Relaxed point defects in Mn5Ga3Ge2 (Cmcm)

Each is one defect in a periodic cell, named by the atoms that it adds and removes. Nearby atoms may have rearranged, and its site needn't be the most stable one. Unless it was free, the lattice is the bulk crystal's, which may come from another functional.

One Mn vacancy (Ga24Ge16Mn39, net moment 3 μB), relaxed in r2SCAN:
79
Lattice="8.2357 0 0 8.2357 0 11.6485 8.2357 -12.7393 0" pbc="T T T"
Ga 8.236 -12.56 0.081
Ga 8.236 -8.627 0.248
Ga 12.354 -8.595 0.237
Ga 4.118 -0.157 0.186
Ga 2.049 -2.187 0.281
Ga 6.186 -2.187 0.281
Mn 12.354 -6.157 1.48
Mn 8.236 -6.14 1.505
Mn 10.223 -12.457 1.611
Mn 14.484 -12.457 1.611
Mn 12.354 -10.798 1.604
Mn 6.169 -4.367 1.601
Mn 10.302 -4.367 1.601
Ge 10.26 -10.137 2.86
Ge 14.447 -10.137 2.86
Mn 8.236 -8.471 2.861
Mn 12.354 -8.426 2.927
Ge 10.289 -6.837 2.909
Ge 14.418 -6.837 2.909
Ge 8.236 -3.711 2.942
Ge 12.354 -3.739 2.963
Mn 6.155 -2.04 2.967
Mn 10.316 -2.04 2.967
Ge 8.236 -0.499 2.974
Ge 4.118 -0.43 2.983
Mn 16.471 -10.818 4.178
Mn 12.354 -10.737 4.29
Mn 8.236 -6.157 4.333
Mn 12.354 -6.123 4.312
Mn 6.193 -4.382 4.296
Mn 10.278 -4.382 4.296
Mn 14.411 -12.534 4.416
Mn 18.532 -12.534 4.416
Ga 12.354 -8.568 5.624
Ga 16.471 -8.618 5.589
Ga 6.179 -2.218 5.648
Ga 10.293 -2.218 5.648
Ga 10.301 -6.429 5.809
Ga 14.406 -6.429 5.809
Ga 16.471 -12.686 5.921
Ga 20.589 -12.683 5.934
Ga 14.418 -10.555 6.078
Ga 18.525 -10.555 6.078
Ga 8.236 -4.17 6.068
Ga 12.354 -4.175 6.062
Mn 12.354 -6.604 7.322
Mn 16.471 -6.608 7.301
Mn 14.413 -8.39 7.43
Mn 18.53 -8.39 7.43
Mn 8.236 -2.012 7.414
Mn 12.354 -2.017 7.398
Mn 6.178 -0.275 7.422
Mn 10.294 -0.275 7.422
Ge 10.296 -5.935 8.739
Ge 14.411 -5.935 8.739
Ge 16.471 -12.31 8.816
Ge 20.589 -12.311 8.831
Mn 14.408 -10.713 8.801
Mn 18.535 -10.713 8.801
Ge 12.354 -9.017 8.814
Ge 16.471 -9.013 8.772
Mn 12.354 -4.339 8.757
Mn 16.471 -4.332 8.759
Ge 10.293 -2.641 8.764
Ge 14.414 -2.641 8.764
Mn 16.471 -6.612 10.12
Mn 12.354 -1.978 10.07
Mn 16.471 -1.968 10.139
Mn 14.445 -8.396 10.161
Mn 18.498 -8.396 10.161
Mn 12.354 -6.638 10.15
Mn 10.302 -0.194 10.299
Mn 14.405 -0.194 10.299
Ga 12.354 -4.154 11.447
Ga 18.519 -10.508 11.535
Ga 22.66 -10.508 11.535
Ga 16.471 -4.168 11.453
Ga 14.423 -6.323 11.628
Ga 18.519 -6.323 11.628

One Ga vacancy (Ga23Ge16Mn40, net moment 1.2 μB), relaxed in r2SCAN:
79
Lattice="8.2357 0 0 8.2357 0 11.6485 8.2357 -12.7393 0" pbc="T T T"
Ga 8.215 -0.056 0.03
Ga 4.128 -0.036 0.022
Mn 8.171 -8.678 0.077
Ga 12.359 -8.614 0.15
Ga 2.055 -2.224 0.194
Ga 6.171 -2.205 0.192
Mn 12.365 -6.164 1.394
Mn 10.302 -12.518 1.49
Mn 14.395 -12.533 1.543
Mn 12.362 -10.737 1.53
Mn 8.216 -6.106 1.459
Mn 6.158 -4.396 1.492
Mn 10.307 -4.398 1.546
Mn 8.226 -10.821 1.599
Ge 10.288 -6.827 2.843
Ge 10.291 -10.099 2.883
Ge 14.408 -10.12 2.895
Mn 8.222 -8.414 2.863
Mn 12.347 -8.41 2.89
Ge 14.409 -6.82 2.862
Ge 8.232 -3.742 2.856
Ge 12.353 -3.745 2.885
Mn 6.172 -2.049 2.9
Mn 10.292 -2.043 2.893
Ge 8.233 -0.457 2.928
Ge 4.111 -0.448 2.936
Mn 6.185 -4.381 4.223
Mn 10.284 -4.364 4.233
Mn 18.519 -12.489 4.321
Mn 12.359 -10.718 4.276
Mn 16.455 -10.704 4.271
Mn 8.239 -6.129 4.289
Mn 12.347 -6.111 4.261
Mn 14.414 -12.501 4.36
Ga 12.373 -8.553 5.616
Ga 16.453 -8.541 5.589
Ga 6.177 -2.208 5.588
Ga 10.29 -2.195 5.59
Ga 20.574 -12.71 5.842
Ga 10.31 -6.37 5.785
Ga 14.397 -6.402 5.775
Ga 16.478 -12.686 5.859
Ga 12.355 -4.176 6.018
Ga 8.234 -4.146 6.009
Ga 18.51 -10.553 6.052
Ga 14.43 -10.493 6.1
Mn 12.356 -6.598 7.302
Mn 16.472 -6.56 7.259
Mn 12.368 -2.012 7.35
Mn 6.161 -0.218 7.336
Mn 18.501 -8.375 7.359
Mn 8.216 -1.987 7.358
Mn 10.303 -0.253 7.361
Mn 14.438 -8.293 7.496
Ge 16.461 -12.284 8.749
Ge 20.595 -12.249 8.749
Ge 10.304 -5.929 8.719
Ge 14.411 -5.866 8.715
Mn 12.333 -4.329 8.703
Mn 16.495 -4.313 8.691
Ge 14.409 -2.661 8.718
Ge 10.295 -2.633 8.691
Mn 18.5 -10.675 8.752
Mn 14.444 -10.624 8.841
Ge 12.403 -8.954 8.788
Ge 16.412 -8.912 8.924
Mn 18.573 -8.303 10.005
Mn 16.478 -1.986 10.045
Mn 12.428 -6.611 10.129
Mn 16.421 -6.557 10.076
Mn 12.341 -1.993 10.051
Mn 10.297 -0.19 10.19
Mn 14.403 -0.217 10.16
Ga 12.344 -4.184 11.377
Ga 16.468 -4.165 11.388
Ga 18.46 -10.482 11.469
Ga 22.674 -10.517 11.478
Ga 14.458 -6.694 11.645
Ga 18.48 -6.444 11.636

One Ge vacancy (Ga24Ge15Mn40, net moment 1.1 μB), relaxed in r2SCAN:
79
Lattice="8.2357 0 0 8.2357 0 11.6485 8.2357 -12.7393 0" pbc="T T T"
Ga 8.235 -0.138 0.09
Ga 8.235 -8.705 0.243
Ga 12.353 -8.574 0.215
Ga 2.027 -2.228 0.255
Ga 6.208 -2.228 0.255
Mn 10.371 -12.543 1.406
Mn 14.335 -12.543 1.406
Mn 8.235 -6.286 1.376
Mn 12.353 -6.157 1.483
Mn 12.353 -10.735 1.573
Mn 6.265 -4.441 1.617
Mn 10.206 -4.441 1.617
Mn 16.471 -10.922 1.732
Mn 8.235 -0.773 2.778
Mn 12.353 -8.415 2.904
Ge 10.28 -6.847 2.903
Ge 14.427 -6.847 2.903
Ge 12.353 -3.831 2.891
Mn 6.008 -2.061 2.901
Mn 10.463 -2.061 2.901
Ge 4.117 -0.367 2.892
Ge 10.261 -10.143 2.985
Ge 14.445 -10.143 2.985
Mn 8.235 -8.494 2.96
Ge 8.235 -3.51 3.011
Mn 14.456 -12.444 4.233
Mn 18.486 -12.444 4.233
Mn 12.353 -10.764 4.24
Mn 8.235 -6.041 4.187
Mn 12.353 -6.159 4.334
Mn 6.168 -4.366 4.3
Mn 10.302 -4.366 4.3
Ga 12.353 -8.591 5.601
Ga 16.471 -8.591 5.574
Ga 6.198 -2.162 5.554
Ga 10.273 -2.162 5.554
Ga 8.235 -0.026 5.597
Ga 4.117 -0.076 5.712
Ga 10.247 -6.429 5.765
Ga 14.459 -6.429 5.765
Ga 14.444 -10.509 5.973
Ga 18.497 -10.509 5.973
Ga 8.235 -4.156 6.032
Ga 12.353 -4.13 6.031
Mn 12.353 -6.59 7.247
Mn 6.21 -0.165 7.187
Mn 10.26 -0.165 7.187
Mn 16.471 -6.588 7.323
Mn 14.447 -8.387 7.371
Mn 18.495 -8.387 7.371
Mn 8.235 -1.964 7.396
Mn 12.353 -1.955 7.429
Ge 16.471 -12.31 8.709
Ge 20.589 -12.33 8.665
Mn 14.404 -10.723 8.7
Mn 18.538 -10.723 8.7
Ge 12.353 -9.017 8.7
Ge 16.471 -9.021 8.743
Ge 10.301 -5.942 8.711
Ge 14.405 -5.942 8.711
Mn 12.353 -4.332 8.724
Mn 16.471 -4.349 8.724
Ge 10.297 -2.642 8.744
Ge 14.409 -2.642 8.744
Mn 14.418 -8.427 10.105
Mn 18.524 -8.427 10.105
Mn 12.353 -6.66 10.079
Mn 16.471 -6.651 10.124
Mn 16.471 -2.062 10.089
Mn 10.261 -0.29 10.077
Mn 14.445 -0.29 10.077
Mn 12.353 -2.033 10.153
Ga 18.487 -10.587 11.421
Ga 22.691 -10.587 11.421
Ga 16.471 -4.205 11.421
Ga 20.589 -12.593 11.48
Ga 12.353 -4.205 11.453
Ga 14.382 -6.35 11.582
Ga 18.56 -6.35 11.582
